Relaxed surfaces of WTi3C4 (Cmmm)

Miller indices refer to the conventional cell with roughly a = 8.7 Å, b = 6.1 Å, c = 3.1 Å. A slab's termination, or an adsorbate's site, needn't be the most stable one. Unless it was free, the lattice is the bulk crystal's, which may come from another functional.

A (021) slab (16 C, 12 Ti and 4 W atoms), relaxed in r2SCAN:
32
Lattice="6.1158 0 0 0.0255 6.1158 0 0 0 21.2479" pbc="T T F"
C 3.09 3.078 7.34
C 6.117 3.082 7.347
C 3.107 6.104 7.347
C 6.127 6.101 7.344
Ti 1.541 1.534 7.462
Ti 4.6 1.535 7.463
Ti 1.554 4.594 7.463
W 4.621 4.601 7.536
C 1.542 1.535 9.507
C 4.602 1.539 9.519
C 1.558 4.595 9.519
C 4.617 4.598 9.498
Ti 0.032 0.032 9.581
Ti 3.054 0.025 9.577
W 3.054 3.042 9.591
Ti 0.038 3.054 9.577
C 0.016 0.016 11.75
C 3.075 0.019 11.729
W 1.579 1.572 11.657
Ti 4.595 1.56 11.67
C 0.031 3.075 11.729
C 3.091 3.078 11.741
Ti 1.579 4.588 11.67
Ti 4.601 4.582 11.667
W 0.012 0.012 13.712
Ti 3.079 0.02 13.785
Ti 0.033 3.079 13.785
Ti 3.092 3.08 13.785
C 1.543 1.536 13.908
C 4.632 1.532 13.901
C 1.551 4.625 13.901
C 4.648 4.628 13.904

A (021) slab with H added as an adsorbate (16 C, 1 H, 12 Ti and 4 W atoms), relaxed in r2SCAN with the first 16 atoms held:
33
Lattice="6.1158 0 0 0.0255 6.1158 0 0 0 21.2479" pbc="T T F"
C 3.09 3.078 6.09
C 6.117 3.082 6.097
C 3.107 6.104 6.097
C 6.127 6.101 6.094
Ti 1.541 1.534 6.212
Ti 4.6 1.535 6.213
Ti 1.554 4.594 6.213
W 4.621 4.601 6.286
C 4.617 4.598 8.248
Ti 0.032 0.032 8.331
Ti 3.054 0.025 8.327
C 1.542 1.535 8.257
C 4.602 1.539 8.269
W 3.054 3.042 8.341
Ti 0.038 3.054 8.327
C 1.558 4.595 8.269
W 1.575 1.568 10.402
Ti 4.599 1.559 10.4
Ti 1.579 4.588 10.423
Ti 4.604 4.586 10.405
C 0.013 0.015 10.493
C 3.07 0.014 10.477
C 0.032 3.081 10.479
C 3.089 3.079 10.491
W 6.079 0.051 12.448
Ti 3.09 0.048 12.507
Ti 3.114 3.052 12.511
Ti 6.124 3.063 12.512
C 1.525 1.543 12.661
C 4.618 1.54 12.654
C 1.543 4.626 12.733
C 4.637 4.641 12.66
H 1.838 4.44 13.798

A (021) slab with S added as an adsorbate (16 C, 1 S, 12 Ti and 4 W atoms), relaxed in r2SCAN with the first 16 atoms held:
33
Lattice="6.1158 0 0 0.0255 6.1158 0 0 0 21.2479" pbc="T T F"
C 3.09 3.078 6.09
C 6.117 3.082 6.097
C 3.107 6.104 6.097
C 6.127 6.101 6.094
Ti 1.541 1.534 6.212
Ti 4.6 1.535 6.213
Ti 1.554 4.594 6.213
W 4.621 4.601 6.286
C 4.617 4.598 8.248
Ti 0.032 0.032 8.331
Ti 3.054 0.025 8.327
C 1.542 1.535 8.257
C 4.602 1.539 8.269
W 3.054 3.042 8.341
Ti 0.038 3.054 8.327
C 1.558 4.595 8.269
W 1.574 1.544 10.416
Ti 1.582 4.59 10.389
Ti 4.624 4.594 10.425
C 0.023 0.007 10.489
C 3.087 0.018 10.482
Ti 4.607 1.545 10.455
C 0.034 3.065 10.479
C 3.095 3.076 10.477
Ti 0.04 3.085 12.539
Ti 3.058 3.124 12.497
W 0.116 6.07 12.502
Ti 3.095 0.019 12.571
C 1.555 1.536 12.645
C 4.602 1.576 12.59
C 4.656 4.604 12.62
C 1.557 4.63 12.67
S 4.818 1.143 14.3

A (021) slab with S added as an adsorbate (16 C, 1 S, 12 Ti and 4 W atoms), relaxed in r2SCAN with the first 16 atoms held:
33
Lattice="6.1158 0 0 0.0255 6.1158 0 0 0 21.2479" pbc="T T F"
C 3.09 3.078 6.09
C 6.117 3.082 6.097
C 3.107 6.104 6.097
C 6.127 6.101 6.094
Ti 1.541 1.534 6.212
Ti 4.6 1.535 6.213
Ti 1.554 4.594 6.213
W 4.621 4.601 6.286
C 4.617 4.598 8.248
Ti 0.032 0.032 8.331
Ti 3.054 0.025 8.327
C 1.542 1.535 8.257
C 4.602 1.539 8.269
W 3.054 3.042 8.341
Ti 0.038 3.054 8.327
C 1.558 4.595 8.269
W 1.595 1.574 10.405
Ti 4.592 1.558 10.401
Ti 4.588 4.58 10.415
C 0.006 0.025 10.477
C 3.067 0.018 10.481
C 0.033 3.079 10.477
C 3.089 3.084 10.496
Ti 1.583 4.595 10.462
W 6.053 0.076 12.426
Ti 6.127 3.074 12.527
Ti 3.072 0.026 12.582
C 1.508 1.539 12.645
Ti 3.104 3.061 12.578
C 1.525 4.635 12.618
C 4.664 4.654 12.618
C 4.604 1.552 12.663
S 2.023 4.519 14.323
